Relaxed structures: I4/mmm Ba3In2O6(001) on P-3m1 CaMg2As2(10-11)

4 cells of Ba3In2O6(001) on 2 of CaMg2As2(10-11), with [010] along [1-210]; the film is strained by +3.4% and −4.2% in the plane and +0.9% along its normal. The learned potential PET-MAD placed the film on the substrate, for up to three pairs of terminations. DFT then relaxed up to 6 Å on each side of the interface, with the rest of the substrate held and the rest of the film rigid, and the same atoms of each slab alone.

The interface (24 As, 36 Ba, 12 Ca, 24 In, 24 Mg and 72 O atoms), relaxed in r2SCAN+rVV10:
192
Lattice="4.3354 0 0 0 16.0619 0 0 0 64" pbc="T T F"
Mg 2.166 3.81 6.779
Mg 4.334 11.841 6.779
As 4.335 5.143 7.211
As 2.167 13.174 7.211
Ca 2.167 7.335 7.578
Ca 4.335 15.366 7.578
As 2.166 1.392 7.756
As 4.334 9.423 7.756
Mg 4.334 2.651 8.574
Mg 2.167 10.682 8.574
Mg 4.335 5.541 9.83
Mg 2.167 13.572 9.83
As 2.166 6.877 10.555
As 4.334 14.908 10.555
Ca 2.167 1.017 10.839
Ca 0 9.048 10.839
As 4.335 3.16 11.153
As 2.167 11.191 11.153
Mg 2.168 4.477 11.839
Mg 0 12.508 11.839
Mg 2.168 7.329 13.162
Mg 0 15.36 13.162
As 2.168 0.606 13.886
As 0 8.637 13.886
Ca 0 2.765 14.16
Ca 2.168 10.796 14.16
As 2.168 4.924 14.434
As 0 12.955 14.434
Mg 0 6.232 15.158
Mg 2.168 14.263 15.158
Mg 2.168 1.053 16.481
Mg 0 9.084 16.481
As 0 2.362 17.205
As 2.168 10.393 17.205
Ca 2.168 4.52 17.479
Ca 0 12.551 17.479
As 0 6.679 17.753
As 2.168 14.71 17.753
Mg 2.168 7.988 18.477
Mg 0 16.019 18.477
Mg 0 2.808 19.8
Mg 2.168 10.839 19.8
As 2.176 4.139 20.483
As 4.328 12.169 20.482
Ca 0.007 6.303 20.816
Ca 2.162 14.334 20.816
As 0.067 0.399 21.081
As 2.102 8.43 21.081
Mg 2.251 1.709 21.769
Mg 4.254 9.74 21.769
Mg 2.314 4.65 23.043
Mg 4.193 12.681 23.042
As 0.054 5.877 23.921
As 2.118 13.907 23.919
As 2.592 2.221 24.291
As 3.916 10.251 24.291
Ca 0.43 0.065 24.449
Ca 1.744 8.095 24.449
Mg 0.492 3.539 25.061
Mg 1.681 11.57 25.06
O 1.46 7.901 26.815
O 0.716 15.93 26.815
O 0.788 3.781 26.981
O 1.386 11.813 26.98
Ba 3.151 5.726 27.14
Ba 3.36 13.757 27.137
Ba 3.049 1.74 27.4
Ba 3.464 9.771 27.399
In 1.194 7.753 28.906
In 0.982 15.782 28.905
In 0.968 3.764 29.052
In 1.208 11.795 29.052
O 3.362 7.726 29.178
O 3.15 15.756 29.177
O 3.146 3.754 29.295
O 3.366 11.785 29.293
O 1.023 1.724 29.527
O 1.099 5.776 29.52
O 1.153 9.756 29.529
O 1.078 13.807 29.523
Ba 3.214 1.721 31.235
Ba 3.256 5.773 31.208
Ba 3.298 9.753 31.235
Ba 3.257 13.804 31.208
O 1.089 1.737 32.882
O 1.089 5.753 32.882
O 1.089 9.768 32.882
O 1.089 13.783 32.882
O 3.256 3.745 33.136
O 3.256 7.76 33.136
O 3.256 11.776 33.136
O 3.256 15.791 33.136
In 1.088 3.745 33.428
In 1.088 7.76 33.428
In 1.088 11.776 33.428
In 1.088 15.791 33.428
Ba 3.256 1.737 35.186
Ba 3.256 5.753 35.186
Ba 3.256 9.768 35.186
Ba 3.256 13.784 35.186
O 1.089 3.745 35.513
O 1.089 7.761 35.513
O 1.089 11.777 35.513
O 1.089 15.792 35.513
O 3.256 1.737 37.744
O 3.256 5.752 37.744
O 3.256 9.768 37.744
O 3.256 13.783 37.744
Ba 1.088 3.744 38.071
Ba 1.088 7.76 38.071
Ba 1.088 11.775 38.071
Ba 1.088 15.791 38.071
In 3.256 1.737 39.83
In 3.256 5.752 39.83
In 3.256 9.768 39.83
In 3.256 13.783 39.83
O 1.088 1.737 40.123
O 1.088 5.753 40.123
O 1.088 9.768 40.123
O 1.088 13.784 40.123
O 3.256 3.744 40.374
O 3.256 7.76 40.374
O 3.256 11.775 40.374
O 3.256 15.791 40.374
Ba 1.088 3.744 42.06
Ba 1.088 7.76 42.06
Ba 1.088 11.775 42.06
Ba 1.088 15.791 42.06
O 3.256 3.745 43.746
O 3.256 7.76 43.746
O 3.256 11.776 43.746
O 3.256 15.791 43.746
O 1.088 1.737 44
O 1.088 5.753 44
O 1.088 9.768 44
O 1.088 13.784 44
In 3.256 1.737 44.292
In 3.256 5.752 44.292
In 3.256 9.768 44.292
In 3.256 13.783 44.292
Ba 1.088 3.745 46.05
Ba 1.088 7.761 46.05
Ba 1.088 11.776 46.05
Ba 1.088 15.791 46.05
O 3.257 1.738 46.377
O 3.257 5.753 46.377
O 3.257 9.769 46.377
O 3.257 13.784 46.377
O 1.088 3.744 48.608
O 1.088 7.76 48.608
O 1.088 11.775 48.608
O 1.088 15.791 48.608
Ba 3.256 1.736 48.935
Ba 3.256 5.752 48.935
Ba 3.256 9.768 48.935
Ba 3.256 13.783 48.935
In 1.088 3.744 50.693
In 1.088 7.76 50.693
In 1.088 11.775 50.693
In 1.088 15.791 50.693
O 3.256 3.745 50.986
O 3.256 7.761 50.986
O 3.256 11.776 50.986
O 3.256 15.791 50.986
O 1.089 1.737 51.238
O 1.089 5.752 51.238
O 1.089 9.768 51.238
O 1.089 13.783 51.238
Ba 3.256 1.735 52.931
Ba 3.256 5.751 52.931
Ba 3.256 9.766 52.931
Ba 3.256 13.782 52.931
O 1.089 1.738 54.573
O 1.089 5.754 54.573
O 1.089 9.769 54.573
O 1.089 13.785 54.573
O 3.255 3.745 54.923
O 3.255 7.761 54.923
O 3.255 11.776 54.923
O 3.255 15.792 54.923
In 1.088 3.747 55.171
In 1.088 7.762 55.171
In 1.088 11.778 55.171
In 1.088 15.793 55.171
Ba 3.258 1.736 56.936
Ba 3.258 5.751 56.936
Ba 3.258 9.767 56.936
Ba 3.258 13.782 56.936
O 1.084 3.753 57.232
O 1.084 7.768 57.232
O 1.084 11.784 57.232
O 1.084 15.799 57.232

The strained slab of I4/mmm Ba3In2O6(001) alone (36 Ba, 24 In and 72 O atoms), relaxed in r2SCAN+rVV10:
132
Lattice="4.3354 0 0 0 16.0619 0 0 0 44.8" pbc="T T F"
O 1.08 3.853 7.249
O 1.078 7.861 7.249
O 1.073 11.884 7.246
O 1.075 15.886 7.248
Ba 3.268 5.705 7.542
Ba 3.277 9.721 7.547
Ba 3.273 13.736 7.537
Ba 3.268 1.688 7.551
In 1.093 3.745 9.303
In 1.094 7.758 9.303
In 1.094 11.777 9.301
In 1.093 15.786 9.303
O 3.259 3.741 9.54
O 3.259 7.758 9.539
O 3.258 11.773 9.534
O 3.258 15.788 9.538
O 1.09 1.738 9.9
O 1.091 5.756 9.911
O 1.089 9.772 9.903
O 1.089 13.785 9.915
Ba 3.258 1.737 11.543
Ba 3.259 5.753 11.545
Ba 3.258 9.769 11.543
Ba 3.258 13.783 11.545
O 1.091 1.737 13.225
O 1.091 5.753 13.225
O 1.091 9.768 13.225
O 1.091 13.784 13.225
O 3.258 3.745 13.479
O 3.258 7.761 13.479
O 3.258 11.776 13.479
O 3.258 15.791 13.479
In 1.091 3.745 13.771
In 1.091 7.76 13.771
In 1.091 11.776 13.771
In 1.091 15.791 13.771
Ba 3.258 1.738 15.529
Ba 3.258 5.753 15.529
Ba 3.258 9.769 15.529
Ba 3.258 13.784 15.529
O 1.091 3.746 15.856
O 1.091 7.761 15.856
O 1.091 11.777 15.856
O 1.091 15.792 15.856
O 3.258 1.737 18.087
O 3.258 5.753 18.087
O 3.258 9.768 18.087
O 3.258 13.784 18.087
Ba 1.091 3.745 18.414
Ba 1.091 7.76 18.414
Ba 1.091 11.775 18.414
Ba 1.091 15.791 18.414
In 3.258 1.737 20.172
In 3.258 5.753 20.172
In 3.258 9.768 20.172
In 3.258 13.783 20.172
O 1.091 1.738 20.465
O 1.091 5.753 20.465
O 1.091 9.769 20.465
O 1.091 13.784 20.465
O 3.259 3.745 20.717
O 3.259 7.76 20.717
O 3.259 11.776 20.717
O 3.259 15.791 20.717
Ba 1.091 3.744 22.403
Ba 1.091 7.76 22.403
Ba 1.091 11.775 22.403
Ba 1.091 15.791 22.403
O 3.259 3.745 24.089
O 3.259 7.761 24.089
O 3.259 11.776 24.089
O 3.259 15.791 24.089
O 1.091 1.737 24.343
O 1.091 5.753 24.343
O 1.091 9.768 24.343
O 1.091 13.784 24.343
In 3.258 1.737 24.635
In 3.258 5.753 24.635
In 3.258 9.768 24.635
In 3.258 13.784 24.635
Ba 1.091 3.745 26.393
Ba 1.091 7.761 26.393
Ba 1.091 11.776 26.393
Ba 1.091 15.792 26.393
O 3.259 1.738 26.72
O 3.259 5.753 26.72
O 3.259 9.769 26.72
O 3.259 13.784 26.72
O 1.091 3.745 28.951
O 1.091 7.76 28.951
O 1.091 11.776 28.951
O 1.091 15.791 28.951
Ba 3.258 1.737 29.278
Ba 3.258 5.752 29.278
Ba 3.258 9.768 29.278
Ba 3.258 13.783 29.278
In 1.09 3.745 31.036
In 1.09 7.76 31.036
In 1.09 11.776 31.036
In 1.09 15.791 31.036
O 3.258 3.745 31.329
O 3.258 7.761 31.329
O 3.258 11.776 31.329
O 3.258 15.792 31.329
O 1.091 1.737 31.581
O 1.091 5.753 31.581
O 1.091 9.768 31.581
O 1.091 13.784 31.581
Ba 3.258 1.736 33.274
Ba 3.258 5.751 33.274
Ba 3.258 9.767 33.274
Ba 3.258 13.782 33.274
O 1.092 1.738 34.916
O 1.092 5.754 34.916
O 1.092 9.77 34.916
O 1.092 13.785 34.916
O 3.258 3.746 35.266
O 3.258 7.761 35.266
O 3.258 11.777 35.266
O 3.258 15.792 35.266
In 1.09 3.747 35.514
In 1.09 7.763 35.514
In 1.09 11.778 35.514
In 1.09 15.794 35.514
Ba 3.26 1.736 37.279
Ba 3.26 5.751 37.279
Ba 3.26 9.767 37.279
Ba 3.26 13.782 37.279
O 1.086 3.753 37.575
O 1.086 7.768 37.575
O 1.086 11.784 37.575
O 1.086 15.799 37.575
